Relaxed structures: P42/n Hf3Ge(110) on C2/c NdNbO4(010)

1 cell of Hf3Ge(110) on 3 of NdNbO4(010), with [001] along [101]; the film is strained by +4.6% and −3.0% in the plane and −0.3% along its normal. The learned potential PET-MAD placed the film on the substrate, for up to three pairs of terminations. DFT then relaxed up to 6 Å on each side of the interface, with the rest of the substrate held and the rest of the film rigid, and the same atoms of each slab alone.

The interface (16 Ge, 48 Hf, 24 Nb, 24 Nd and 96 O atoms), relaxed in r2SCAN+rVV10:
208
Lattice="0.4065 5.4473 0 -15.4703 0 0 0 0 50.4" pbc="T T F"
O -12.56 1.066 6.638
O -7.403 1.066 6.638
O -2.246 1.066 6.638
O -10.238 4.4 6.638
O -5.082 4.4 6.638
O 0.075 4.4 6.638
Nd -13.98 2.729 7.514
Nd -8.823 2.729 7.514
Nd -3.667 2.729 7.514
Nb -11.605 0.007 7.773
Nb -6.448 0.007 7.773
Nb -1.291 0.007 7.773
O -10.365 1.259 8.576
O -5.208 1.259 8.576
O -0.051 1.259 8.576
O -12.431 4.194 8.574
O -7.274 4.194 8.574
O -2.117 4.194 8.574
O -13.015 1.32 9.369
O -7.858 1.32 9.369
O -2.701 1.32 9.369
O -14.939 4.132 9.369
O -9.782 4.132 9.369
O -4.625 4.132 9.369
Nb -14.181 0.003 10.144
Nb -9.024 0.003 10.144
Nb -3.868 0.003 10.144
Nd -11.398 2.727 10.477
Nd -6.242 2.727 10.477
Nd -1.085 2.727 10.477
O -15.349 0.816 11.328
O -10.192 0.816 11.328
O -5.035 0.816 11.328
O -12.612 4.633 11.329
O -7.455 4.633 11.329
O -2.298 4.633 11.329
O -12.793 1.895 12.391
O -7.636 1.895 12.391
O -2.479 1.895 12.391
O -15.163 3.552 12.391
O -10.006 3.552 12.391
O -4.85 3.552 12.391
Nd -11.603 0 13.271
Nd -6.446 0 13.271
Nd -1.289 0 13.271
Nb -13.978 2.724 13.547
Nb -8.821 2.724 13.547
Nb -3.664 2.724 13.547
O -15.118 1.416 14.364
O -9.962 1.416 14.364
O -4.805 1.416 14.364
O -12.837 4.031 14.364
O -7.681 4.031 14.364
O -2.524 4.031 14.364
O -12.54 1.416 15.097
O -7.383 1.416 15.097
O -2.226 1.416 15.097
O -10.259 4.031 15.097
O -5.102 4.031 15.097
O 0.054 4.031 15.097
Nb -11.399 2.724 15.914
Nb -6.243 2.724 15.914
Nb -1.086 2.724 15.914
Nd -14.181 0 16.19
Nd -9.024 0 16.19
Nd -3.868 0 16.19
O -10.214 1.895 17.07
O -5.058 1.895 17.07
O 0.099 1.895 17.07
O -12.585 3.552 17.07
O -7.428 3.552 17.07
O -2.271 3.552 17.07
O -12.788 0.829 18.035
O -7.631 0.829 18.035
O -2.474 0.829 18.035
O -10.011 4.619 18.035
O -4.854 4.619 18.035
O 0.302 4.619 18.035
Nd -13.978 2.724 18.915
Nd -8.821 2.724 18.915
Nd -3.664 2.724 18.915
Nb -11.603 0 19.191
Nb -6.446 0 19.191
Nb -1.289 0 19.191
O -10.462 1.308 20.007
O -5.306 1.308 20.007
O -0.149 1.308 20.007
O -12.337 4.14 20.007
O -7.18 4.14 20.007
O -2.023 4.14 20.007
O -13.041 1.308 20.741
O -7.884 1.308 20.741
O -2.727 1.308 20.741
O -14.915 4.14 20.741
O -9.758 4.14 20.741
O -4.602 4.14 20.741
Nb -14.181 0 21.557
Nb -9.024 0 21.557
Nb -3.868 0 21.557
Nd -11.399 2.724 21.833
Nd -6.243 2.724 21.833
Nd -1.086 2.724 21.833
O -15.366 0.829 22.713
O -10.21 0.829 22.713
O -5.053 0.829 22.713
O -12.59 4.619 22.713
O -7.433 4.619 22.713
O -2.276 4.619 22.713
O -4.795 3.537 23.51
O -12.826 1.909 23.68
O -2.407 1.939 23.727
O -9.982 3.531 23.747
O -15.128 3.579 23.668
O -7.541 1.996 23.942
Nd -11.582 0.029 24.528
Nd -5.936 5.36 24.526
Nd -0.913 5.444 24.525
Nb -3.773 2.72 24.836
Nb -13.998 2.737 24.852
Nb -8.72 2.924 25.013
O -4.613 1.187 25.471
O -7.848 4.516 25.514
O -15.226 1.489 25.682
O -2.254 3.75 25.744
O -12.735 3.97 25.69
O -10.184 1.693 25.776
O -4.84 3.909 26.082
O -12.734 1.449 26.357
O 0.192 4.049 26.377
O -10.275 4.216 26.387
O -2.113 1.222 26.54
O -7.737 2.057 26.835
Nb -11.473 2.794 26.98
Nb -1.011 2.643 27.106
Nd -3.415 5.233 27.198
Nd -9.134 0.229 27.343
Nd -14.328 0.066 27.506
O -5.297 1.266 28.441
O -14.87 2.293 28.433
O -12.289 4.02 28.355
O -11.21 1.592 28.605
Nb -6.855 2.604 28.572
O -2.031 3.569 28.693
O -6.978 4.603 28.653
Hf -3.843 2.352 29.553
Hf -11.235 5.199 29.733
Hf -13.151 2.605 29.87
Hf -5.277 5.064 29.873
Hf -0.686 2.271 30.14
Hf -9.811 2.308 30.197
Hf -1.991 5.078 30.197
Hf -8.176 4.929 30.409
Hf -14.257 5.259 31.381
Hf -6.783 2.16 31.474
Ge -4.357 0.853 31.896
Ge -12.072 1.185 31.937
Hf -11.559 3.857 32.44
Hf -3.778 3.582 32.451
Ge -1.025 3.915 32.511
Ge -8.809 3.513 32.64
Hf -1.783 1.166 32.895
Hf -9.567 0.868 32.97
Hf -14.353 2.375 32.964
Hf -6.416 5.037 33.02
Hf -14.679 5.08 34.52
Hf -4.408 1.13 34.633
Hf -12.205 0.817 34.688
Hf -7.14 2.405 34.671
Ge -4.779 3.9 35.045
Ge -12.561 3.516 35.066
Hf -2.013 3.579 35.097
Hf -9.796 3.898 35.107
Ge -1.882 0.806 35.698
Ge -9.588 1.204 35.673
Hf -14.8 2.199 36.182
Hf -6.889 5.203 36.179
Hf -11.586 2.31 37.395
Hf -12.931 5.03 37.445
Hf -3.597 5.108 37.363
Hf -5.403 2.598 37.469
Hf -8.367 2.421 37.84
Hf -0.423 4.846 37.817
Hf -2.235 2.341 37.925
Hf -9.719 5.132 37.892
Hf -14.403 2.248 39.078
Hf -6.49 5.225 39.083
Ge -12.109 0.8 39.642
Ge -4.343 1.179 39.612
Ge -1.062 3.546 40.236
Hf -11.488 3.554 40.194
Ge -8.741 3.929 40.209
Hf -3.817 3.856 40.223
Hf -1.818 0.874 40.636
Hf -9.509 1.186 40.578
Hf -6.621 2.346 40.71
Hf -14.151 5.038 40.653
Hf -14.874 2.363 42.186
Hf -6.945 5.068 42.175
Hf -4.436 0.901 42.42
Hf -12.132 0.963 42.402
Ge -12.501 3.729 42.788
Hf -9.734 3.69 42.775
Hf -2.006 3.81 42.82
Ge -4.778 3.595 42.86
Ge -9.57 0.929 43.398
Ge -1.868 1.1 43.404
Hf -7.15 2.253 43.619
Hf -14.668 5.161 43.598

The strained slab of P42/n Hf3Ge(110) alone (16 Ge and 48 Hf atoms), relaxed in r2SCAN+rVV10:
64
Lattice="0.4065 5.4473 0 -15.4703 0 0 0 0 28" pbc="T T F"
Hf -3.579 2.32 7.01
Hf -11.157 5.283 7.044
Hf -13.03 2.882 7.388
Hf -5.129 4.768 7.407
Hf -10.037 2.48 7.528
Hf -2.033 5.031 7.5
Hf -0.651 2.266 7.644
Hf -8.167 5.108 7.681
Hf -6.638 2.29 8.655
Hf -14.207 5.327 8.74
Ge -4.328 0.838 9.28
Ge -12.028 1.286 9.297
Hf -3.744 3.555 9.799
Hf -11.501 3.981 9.816
Ge -8.732 3.612 9.901
Ge -0.982 3.955 9.875
Hf -1.754 1.188 10.242
Hf -9.505 0.981 10.26
Hf -6.366 5.083 10.268
Hf -14.309 2.445 10.352
Hf -14.62 5.135 11.889
Hf -4.351 1.188 12.007
Hf -7.077 2.484 11.952
Hf -12.134 0.873 12.052
Ge -12.495 3.578 12.4
Hf -1.947 3.641 12.431
Hf -9.73 3.959 12.441
Ge -4.713 3.962 12.38
Ge -1.816 0.867 13.032
Ge -9.521 1.266 13.007
Hf -14.734 2.261 13.516
Hf -6.823 5.265 13.513
Hf -11.52 2.372 14.729
Hf -3.531 5.17 14.697
Hf -5.337 2.659 14.803
Hf -12.865 5.092 14.779
Hf -8.301 2.483 15.174
Hf -0.357 4.908 15.151
Hf -9.653 5.194 15.226
Hf -2.169 2.403 15.259
Hf -14.337 2.31 16.412
Hf -6.424 5.287 16.417
Ge -4.277 1.241 16.946
Ge -12.043 0.862 16.976
Hf -11.421 3.615 17.528
Ge -8.675 3.991 17.544
Ge -0.996 3.608 17.571
Hf -3.751 3.917 17.557
Hf -9.443 1.248 17.913
Hf -1.752 0.936 17.97
Hf -6.555 2.408 18.044
Hf -14.085 5.099 17.987
Hf -14.807 2.425 19.52
Hf -6.879 5.13 19.51
Hf -12.066 1.025 19.736
Hf -4.37 0.963 19.754
Ge -12.435 3.79 20.122
Hf -9.668 3.752 20.109
Ge -4.712 3.656 20.195
Hf -1.94 3.872 20.154
Ge -9.504 0.991 20.732
Ge -1.802 1.162 20.739
Hf -14.602 5.223 20.932
Hf -7.084 2.314 20.953

The interface (16 Ge, 48 Hf, 24 Nb, 24 Nd and 96 O atoms), relaxed in r2SCAN+rVV10:
208
Lattice="0.4065 5.4473 0 -15.4703 0 0 0 0 50.4" pbc="T T F"
O -12.56 1.066 6.643
O -7.403 1.066 6.643
O -2.246 1.066 6.643
O -10.238 4.4 6.643
O -5.082 4.4 6.643
O 0.075 4.4 6.643
Nd -13.98 2.729 7.519
Nd -8.823 2.729 7.519
Nd -3.667 2.729 7.519
Nb -11.605 0.007 7.778
Nb -6.448 0.007 7.778
Nb -1.291 0.007 7.778
O -10.365 1.259 8.581
O -5.208 1.259 8.581
O -0.051 1.259 8.581
O -12.431 4.194 8.579
O -7.274 4.194 8.579
O -2.117 4.194 8.579
O -13.015 1.32 9.374
O -7.858 1.32 9.374
O -2.701 1.32 9.374
O -14.939 4.132 9.374
O -9.782 4.132 9.374
O -4.625 4.132 9.374
Nb -14.181 0.003 10.149
Nb -9.024 0.003 10.149
Nb -3.868 0.003 10.149
Nd -11.398 2.727 10.482
Nd -6.242 2.727 10.482
Nd -1.085 2.727 10.482
O -15.349 0.816 11.332
O -10.192 0.816 11.332
O -5.035 0.816 11.332
O -12.612 4.633 11.334
O -7.455 4.633 11.334
O -2.298 4.633 11.334
O -12.793 1.895 12.396
O -7.636 1.895 12.396
O -2.479 1.895 12.396
O -15.163 3.552 12.396
O -10.006 3.552 12.396
O -4.85 3.552 12.396
Nd -11.603 0 13.276
Nd -6.446 0 13.276
Nd -1.289 0 13.276
Nb -13.978 2.724 13.552
Nb -8.821 2.724 13.552
Nb -3.664 2.724 13.552
O -15.118 1.416 14.369
O -9.962 1.416 14.369
O -4.805 1.416 14.369
O -12.837 4.031 14.369
O -7.681 4.031 14.369
O -2.524 4.031 14.369
O -12.54 1.416 15.102
O -7.383 1.416 15.102
O -2.226 1.416 15.102
O -10.259 4.031 15.102
O -5.102 4.031 15.102
O 0.054 4.031 15.102
Nb -11.399 2.724 15.919
Nb -6.243 2.724 15.919
Nb -1.086 2.724 15.919
Nd -14.181 0 16.195
Nd -9.024 0 16.195
Nd -3.868 0 16.195
O -10.214 1.895 17.075
O -5.058 1.895 17.075
O 0.099 1.895 17.075
O -12.585 3.552 17.075
O -7.428 3.552 17.075
O -2.271 3.552 17.075
O -12.788 0.829 18.039
O -7.631 0.829 18.039
O -2.474 0.829 18.039
O -10.011 4.619 18.039
O -4.854 4.619 18.039
O 0.302 4.619 18.039
Nd -13.978 2.724 18.92
Nd -8.821 2.724 18.92
Nd -3.664 2.724 18.92
Nb -11.603 0 19.196
Nb -6.446 0 19.196
Nb -1.289 0 19.196
O -10.462 1.308 20.012
O -5.306 1.308 20.012
O -0.149 1.308 20.012
O -12.337 4.14 20.012
O -7.18 4.14 20.012
O -2.023 4.14 20.012
O -13.041 1.308 20.745
O -7.884 1.308 20.745
O -2.727 1.308 20.745
O -14.915 4.14 20.745
O -9.758 4.14 20.745
O -4.602 4.14 20.745
Nb -14.181 0 21.562
Nb -9.024 0 21.562
Nb -3.868 0 21.562
Nd -11.399 2.724 21.838
Nd -6.243 2.724 21.838
Nd -1.086 2.724 21.838
O -15.366 0.829 22.718
O -10.21 0.829 22.718
O -5.053 0.829 22.718
O -12.59 4.619 22.718
O -7.433 4.619 22.718
O -2.276 4.619 22.718
O -15.088 3.623 23.577
O -4.833 3.573 23.648
O -12.761 1.905 23.693
O -2.482 1.938 23.682
O -10.027 3.49 23.742
O -7.592 1.91 23.781
Nd -1.282 0.066 24.483
Nd -11.14 5.436 24.607
Nd -6.104 5.391 24.592
Nb -3.694 2.756 24.834
Nb -13.91 2.867 24.788
Nb -8.899 2.622 24.934
O -9.673 1.041 25.575
O -4.811 1.395 25.618
O -15.2 1.656 25.589
O -2.391 4.01 25.602
O -12.732 4.071 25.726
O -7.489 3.714 25.804
O 0.209 4.231 26.151
O -12.546 1.497 26.332
O -4.889 3.881 26.333
O -2.227 1.496 26.46
O -10.096 3.711 26.471
O -7.156 0.942 26.678
Nb -1.014 2.932 26.926
Nb -6.179 2.566 27.107
Nd -3.906 0.003 27.351
Nd -14.256 0.284 27.363
Nb -11.656 2.766 27.459
Nd -8.536 5.112 27.54
O -15.126 2.456 28.19
O -1.71 4.197 28.186
O -10.474 1.394 28.374
O -7.75 2.924 28.437
O -12.158 4.477 28.407
O -5.068 1.702 28.619
Hf -13.737 3.1 29.588
Hf -11.857 0.461 29.885
Hf -9.135 2.125 29.876
Hf -6.176 3.164 29.877
Hf -1.293 4.487 30.152
Ge -7.206 0.332 30.348
Ge -14.67 0.398 30.484
Hf -4.431 0.691 30.452
Ge -11.416 3.112 31.005
Ge -3.683 3.446 30.974
Hf -1.518 1.713 31.506
Hf -9.033 4.703 31.519
Hf -13.684 1.991 32.548
Hf -5.799 4.586 32.647
Hf -7.492 1.901 32.67
Hf -15.08 4.947 32.946
Hf -10.45 1.747 33.11
Hf -11.911 4.69 33.09
Hf -4.352 1.945 33.169
Hf -2.534 4.686 33.156
Hf -1.097 2.099 34.377
Hf -8.644 4.445 34.374
Ge -6.292 3.071 34.89
Ge -13.996 3.468 34.867
Ge -11.096 0.377 35.518
Hf -6.085 0.376 35.456
Hf -13.862 0.691 35.469
Ge -3.32 0.761 35.497
Hf -8.734 1.862 35.929
Hf -11.466 3.152 35.903
Hf -3.696 3.461 35.863
Hf -0.793 4.646 35.998
Hf -1.52 1.908 37.52
Hf -6.316 3.403 37.606
Hf -9.046 4.693 37.592
Hf -14.087 3.097 37.652
Ge -14.872 0.349 38.018
Hf -4.324 0.412 38.049
Ge -7.09 0.733 37.997
Hf -12.106 0.73 38.059
Ge -3.786 3.086 38.649
Ge -11.492 3.484 38.625
Hf -9.215 2.027 39.096
Hf -1.231 4.483 39.109
Hf -5.904 1.947 40.317
Hf -15.244 1.845 40.436
Hf -13.471 4.565 40.362
Hf -7.339 4.926 40.485
Hf -2.73 1.719 40.774
Hf -10.261 4.601 40.831
Hf -12.044 1.94 40.866
Hf -4.189 4.645 40.861
Hf -0.92 4.547 42.042
Hf -8.883 2.002 42.066
Ge -6.273 3.411 42.66
Ge -14.084 3.135 42.752
Hf -13.9 0.414 42.965
Hf -6.171 0.67 42.98
Ge -3.424 0.475 43.323
Ge -11.173 0.651 43.315
Hf -3.638 3.249 43.378
Hf -11.418 3.368 43.396
Hf -1.006 1.82 43.461
Hf -8.504 4.687 43.489

The strained slab of P42/n Hf3Ge(110) alone (16 Ge and 48 Hf atoms), relaxed in r2SCAN+rVV10:
64
Lattice="0.4065 5.4473 0 -15.4703 0 0 0 0 26.88" pbc="T T F"
Hf -9.276 1.985 6.822
Ge -7.077 0.512 6.863
Ge -14.806 0.889 6.857
Hf -6.351 3.21 6.922
Hf -14.1 3.604 6.91
Hf -1.348 4.936 6.908
Hf -4.362 0.768 7.136
Hf -12.074 0.605 7.176
Ge -3.688 3.492 7.434
Ge -11.506 3.296 7.513
Hf -1.325 2.28 8.174
Hf -8.926 4.687 8.154
Hf -13.615 2.028 9.338
Hf -5.654 4.788 9.328
Hf -7.554 2.025 9.426
Hf -15.081 5.003 9.478
Hf -10.467 1.761 9.709
Hf -4.297 2.074 9.811
Hf -2.539 4.734 9.811
Hf -11.883 4.737 9.87
Hf -1.071 2.2 11.102
Hf -8.567 4.658 11.075
Ge -6.271 3.201 11.573
Ge -13.976 3.598 11.551
Hf -6.065 0.506 12.14
Ge -11.076 0.507 12.202
Hf -13.841 0.821 12.153
Ge -3.299 0.892 12.181
Hf -3.675 3.591 12.547
Hf -8.713 1.993 12.613
Hf -11.446 3.282 12.587
Hf -0.772 4.777 12.682
Hf -1.5 2.038 14.203
Hf -14.066 3.227 14.336
Hf -6.296 3.533 14.29
Hf -9.026 4.824 14.276
Ge -14.851 0.479 14.701
Hf -4.303 0.542 14.732
Hf -12.086 0.861 14.742
Ge -7.069 0.863 14.681
Ge -3.766 3.216 15.333
Ge -11.471 3.614 15.308
Hf -9.195 2.157 15.779
Hf -1.21 4.613 15.793
Hf -5.884 2.077 17
Hf -13.45 4.695 17.046
Hf -15.223 1.975 17.12
Hf -7.319 5.056 17.168
Hf -2.709 1.849 17.458
Hf -12.024 2.071 17.549
Hf -10.24 4.731 17.514
Hf -4.168 4.775 17.544
Hf -0.899 4.677 18.725
Hf -8.863 2.133 18.75
Ge -6.253 3.541 19.344
Ge -14.063 3.265 19.436
Hf -13.88 0.545 19.649
Hf -6.151 0.8 19.663
Ge -3.403 0.605 20.007
Ge -11.152 0.781 19.999
Hf -0.986 1.95 20.145
Hf -3.618 3.379 20.062
Hf -11.398 3.498 20.08
Hf -8.484 4.817 20.172

The interface (16 Ge, 48 Hf, 24 Nb, 24 Nd and 96 O atoms), relaxed in r2SCAN+rVV10:
208
Lattice="0.4065 5.4473 0 -15.4703 0 0 0 0 50.4" pbc="T T F"
O -12.56 1.066 6.567
O -7.403 1.066 6.567
O -2.246 1.066 6.567
O -10.238 4.4 6.568
O -5.082 4.4 6.568
O 0.075 4.4 6.568
Nd -13.98 2.729 7.443
Nd -8.823 2.729 7.443
Nd -3.667 2.729 7.443
Nb -11.605 0.007 7.702
Nb -6.448 0.007 7.702
Nb -1.291 0.007 7.702
O -10.365 1.259 8.505
O -5.208 1.259 8.505
O -0.051 1.259 8.505
O -12.431 4.194 8.504
O -7.274 4.194 8.504
O -2.117 4.194 8.504
O -13.015 1.32 9.298
O -7.858 1.32 9.298
O -2.701 1.32 9.298
O -14.939 4.132 9.298
O -9.782 4.132 9.298
O -4.625 4.132 9.298
Nb -14.181 0.003 10.074
Nb -9.024 0.003 10.074
Nb -3.868 0.003 10.074
Nd -11.398 2.727 10.407
Nd -6.242 2.727 10.407
Nd -1.085 2.727 10.407
O -15.349 0.816 11.257
O -10.192 0.816 11.257
O -5.035 0.816 11.257
O -12.612 4.633 11.258
O -7.455 4.633 11.258
O -2.298 4.633 11.258
O -12.793 1.895 12.32
O -7.636 1.895 12.32
O -2.479 1.895 12.32
O -15.163 3.552 12.32
O -10.006 3.552 12.32
O -4.85 3.552 12.32
Nd -11.603 0 13.201
Nd -6.446 0 13.201
Nd -1.289 0 13.201
Nb -13.978 2.724 13.477
Nb -8.821 2.724 13.477
Nb -3.664 2.724 13.477
O -15.118 1.416 14.293
O -9.962 1.416 14.293
O -4.805 1.416 14.293
O -12.837 4.031 14.293
O -7.681 4.031 14.293
O -2.524 4.031 14.293
O -12.54 1.416 15.026
O -7.383 1.416 15.026
O -2.226 1.416 15.026
O -10.259 4.031 15.026
O -5.102 4.031 15.026
O 0.054 4.031 15.026
Nb -11.399 2.724 15.843
Nb -6.243 2.724 15.843
Nb -1.086 2.724 15.843
Nd -14.181 0 16.119
Nd -9.024 0 16.119
Nd -3.868 0 16.119
O -10.214 1.895 16.999
O -5.058 1.895 16.999
O 0.099 1.895 16.999
O -12.585 3.552 16.999
O -7.428 3.552 16.999
O -2.271 3.552 16.999
O -12.788 0.829 17.964
O -7.631 0.829 17.964
O -2.474 0.829 17.964
O -10.011 4.619 17.964
O -4.854 4.619 17.964
O 0.302 4.619 17.964
Nd -13.978 2.724 18.844
Nd -8.821 2.724 18.844
Nd -3.664 2.724 18.844
Nb -11.603 0 19.12
Nb -6.446 0 19.12
Nb -1.289 0 19.12
O -10.462 1.308 19.937
O -5.306 1.308 19.937
O -0.149 1.308 19.937
O -12.337 4.14 19.937
O -7.18 4.14 19.937
O -2.023 4.14 19.937
O -13.041 1.308 20.67
O -7.884 1.308 20.67
O -2.727 1.308 20.67
O -14.915 4.14 20.67
O -9.758 4.14 20.67
O -4.602 4.14 20.67
Nb -14.181 0 21.486
Nb -9.024 0 21.486
Nb -3.868 0 21.486
Nd -11.399 2.724 21.762
Nd -6.243 2.724 21.762
Nd -1.086 2.724 21.762
O -15.366 0.829 22.643
O -10.21 0.829 22.643
O -5.053 0.829 22.643
O -12.59 4.619 22.643
O -7.433 4.619 22.643
O -2.276 4.619 22.643
O -9.979 3.576 23.535
O -12.84 1.896 23.632
O -7.646 1.876 23.589
O -2.488 1.927 23.605
O -15.161 3.495 23.604
O -4.92 3.502 23.679
Nd -6.365 0.053 24.496
Nd -11.237 5.441 24.466
Nd -0.896 5.441 24.492
Nb -8.807 2.778 24.722
Nb -14.043 2.665 24.835
Nb -3.616 2.773 24.795
O -2.78 4.322 25.378
O -10.083 1.506 25.539
O -7.556 4.031 25.51
O -12.792 3.936 25.628
O -15.196 1.395 25.768
O -4.908 1.624 25.76
O -10.056 3.981 26.144
O -0.008 3.97 26.172
O -12.717 1.427 26.277
O -7.503 1.538 26.274
O -2.273 1.462 26.261
O -5.19 4.248 26.542
Nb -11.378 2.692 26.898
Nb -6.265 2.799 27.1
Nd -8.966 0.031 27.217
Nb -0.946 2.567 27.283
Nd -3.827 0.126 27.417
Nd -13.894 5.224 27.455
O -2.628 3.42 27.91
O -11.783 4.122 28.115
O -10.838 1.379 28.165
O -7.381 3.708 28.319
O -5.339 1.81 28.489
O -14.926 3.333 28.503
Hf -10.877 5.337 29.536
Ge -0.93 0.961 29.691
Hf -3.046 2.67 29.719
Ge -8.558 1.279 30.096
Hf -0.105 3.735 30.352
Hf -7.995 4.016 30.352
Hf -5.868 1.351 30.554
Ge -5.139 4.088 30.677
Ge -12.909 4.004 30.804
Hf -13.688 1.23 31.047
Hf -10.732 2.529 31.249
Hf -2.805 5.378 31.22
Hf -0.775 1.349 32.549
Hf -3.515 2.649 32.726
Hf -11.07 5.262 32.689
Hf -8.56 1.018 32.805
Ge -8.901 3.731 33.082
Ge -1.116 4.134 33.071
Hf -13.893 3.78 33.245
Hf -6.171 4.101 33.157
Ge -5.919 1.39 33.586
Ge -13.755 1.018 33.77
Hf -3.582 0.026 34.294
Hf -11.169 2.418 34.254
Hf 0.053 5.33 35.421
Hf -7.937 2.533 35.454
Hf -1.754 2.82 35.527
Hf -9.282 5.252 35.503
Hf -4.718 2.643 35.899
Hf -12.244 5.068 35.875
Hf -14.056 2.563 35.983
Hf -6.07 5.354 35.95
Hf -3.265 0.019 37.167
Hf -10.768 2.453 37.174
Ge -8.473 1.013 37.674
Ge -0.708 1.41 37.651
Hf -7.861 3.765 38.24
Ge -12.871 3.767 38.302
Hf -0.167 4.08 38.253
Ge -5.095 4.151 38.281
Hf -5.878 1.403 38.647
Hf -13.648 1.094 38.687
Hf -10.509 5.252 38.713
Hf -2.975 2.588 38.782
Hf -3.301 5.281 40.348
Hf -8.499 1.331 40.412
Hf -11.252 2.646 40.438
Hf -0.8 1.058 40.455
Ge -1.164 3.74 40.799
Ge -8.895 4.135 40.777
Hf -6.105 3.733 40.858
Hf -13.871 4.18 40.889
Ge -5.975 0.979 41.396
Ge -13.703 1.453 41.419
Hf -3.404 2.422 41.992
Hf -10.97 5.421 42.109
Hf -9.49 2.585 42.974
Hf -1.54 5.388 43.001
Hf -7.601 5.254 43.127
Hf -0.167 2.669 43.214
Hf -12.476 2.93 43.31
Hf -4.602 4.846 43.343
Hf -6.427 2.419 43.639
Hf -14.022 5.44 43.642

The strained slab of P42/n Hf3Ge(110) alone (16 Ge and 48 Hf atoms), relaxed in r2SCAN+rVV10:
64
Lattice="0.4065 5.4473 0 -15.4703 0 0 0 0 28" pbc="T T F"
Hf -3.014 2.484 7.075
Hf -10.538 5.411 7.065
Ge -0.739 1.107 7.243
Ge -8.521 1.328 7.247
Ge -5.168 3.892 7.821
Ge -12.873 4.064 7.76
Hf -0.192 3.835 7.872
Hf -7.917 4.014 7.918
Hf -5.935 1.205 8.236
Hf -13.634 1.317 8.227
Hf -10.696 2.599 8.515
Hf -2.782 5.279 8.482
Hf -0.763 1.34 9.999
Hf -3.491 2.644 10.016
Hf -11.031 5.314 9.966
Hf -8.546 1.043 10.074
Hf -13.812 3.788 10.423
Hf -6.134 4.129 10.44
Ge -1.095 4.117 10.435
Ge -8.897 3.749 10.469
Ge -13.727 1.027 11.042
Ge -5.938 1.429 11.003
Hf -11.147 2.42 11.59
Hf -3.226 5.427 11.577
Hf 0.061 5.335 12.738
Hf -7.928 2.538 12.771
Hf -1.745 2.825 12.844
Hf -9.273 5.257 12.82
Hf -4.709 2.648 13.216
Hf -12.235 5.074 13.192
Hf -14.047 2.568 13.3
Hf -6.061 5.36 13.268
Hf -3.256 0.025 14.484
Hf -10.76 2.458 14.491
Ge -8.465 1.018 14.991
Ge -0.699 1.415 14.968
Ge -12.863 3.772 15.619
Hf -7.852 3.77 15.557
Hf -0.158 4.086 15.57
Ge -5.087 4.156 15.598
Hf -13.639 1.099 16.004
Hf -5.869 1.408 15.964
Hf -10.5 5.257 16.03
Hf -2.966 2.594 16.099
Hf -8.49 1.336 17.729
Hf -3.292 5.286 17.665
Hf -0.791 1.063 17.772
Hf -11.243 2.651 17.755
Ge -1.156 3.745 18.117
Ge -8.886 4.14 18.094
Hf -6.096 3.738 18.175
Hf -13.862 4.186 18.206
Ge -5.966 0.985 18.713
Ge -13.694 1.458 18.736
Hf -3.395 2.428 19.309
Hf -10.961 5.426 19.426
Hf -9.481 2.59 20.291
Hf -1.531 5.393 20.318
Hf -7.592 5.259 20.444
Hf -0.158 2.675 20.531
Hf -12.467 2.936 20.627
Hf -4.593 4.851 20.66
Hf -6.418 2.424 20.956
Hf -14.013 5.445 20.959
